Relaxed structures: CdPSe3 on WSeTe

In the stack, the two sheets are strained by up to about 3% to share a cell.

The stack (Cd8P8Se37Te13W13), relaxed in r2SCAN+rVV10:
79
Lattice="12.6947 0 0 -6.3473 10.9939 0 0 0 24.7845" pbc="T T F"
Se 5.372 0.284 7.032
Se 8.791 1.128 7.036
Se -0.489 1.973 7.037
Se 2.93 2.819 7.037
Se 6.348 3.665 7.036
Se 9.763 4.509 7.035
Se 0.487 5.353 7.034
Se 3.907 6.2 7.035
Se 7.321 7.047 7.036
Se -1.955 7.894 7.031
Se 1.467 8.737 7.032
Se 4.883 9.584 7.037
Se -4.395 10.432 7.035
W -0.001 0 8.619
W 3.421 0.847 8.616
W 6.839 1.693 8.616
W 10.253 2.538 8.619
W 0.977 3.38 8.617
W 4.395 4.228 8.618
W 7.811 5.076 8.618
W -1.469 5.919 8.612
W 1.953 6.76 8.613
W 5.368 7.609 8.618
W -3.91 8.459 8.613
W -0.487 9.304 8.609
W 2.931 10.148 8.615
Te 5.378 0.283 10.431
Te 8.791 1.125 10.438
Te -0.49 1.973 10.44
Te 2.933 2.819 10.439
Te 6.35 3.666 10.44
Te 9.76 4.514 10.437
Te 0.481 5.353 10.429
Te 3.904 6.197 10.439
Te 7.322 7.051 10.437
Te -1.956 7.898 10.423
Te 1.464 8.732 10.425
Te 4.883 9.581 10.437
Te -4.391 10.435 10.435
Se 4.482 0.148 14.198
Se 10.837 0.157 14.195
Se 1.38 2.058 14.195
Se 7.723 2.059 14.188
Se -1.758 3.8 14.189
Se 4.583 3.799 14.191
Se 7.663 5.643 14.191
Se 1.324 5.65 14.21
Se -1.791 7.551 14.217
Se 4.553 7.559 14.191
Se -4.939 9.286 14.2
Se 1.411 9.302 14.211
P 0.311 3.833 14.869
P 6.655 3.834 14.867
P -2.867 9.33 14.874
P 3.487 9.335 14.871
Cd 0.312 0.171 15.959
Cd 6.66 0.173 15.959
Cd -2.863 5.667 15.959
Cd 3.487 5.667 15.958
Cd 3.483 2.004 16.069
Cd 9.83 2.002 16.068
Cd 0.31 7.5 16.075
Cd 6.658 7.499 16.069
P 6.656 3.834 17.15
P 0.311 3.834 17.153
P -2.865 9.33 17.155
P 3.485 9.333 17.153
Se 2.414 0.113 17.821
Se 8.764 0.113 17.823
Se -0.695 2.022 17.821
Se 5.652 2.022 17.821
Se 2.382 3.87 17.824
Se 8.728 3.871 17.82
Se -0.758 5.608 17.822
Se 5.589 5.61 17.82
Se -3.869 7.518 17.825
Se 2.48 7.52 17.822
Se -0.793 9.37 17.824
Se 5.556 9.369 17.823
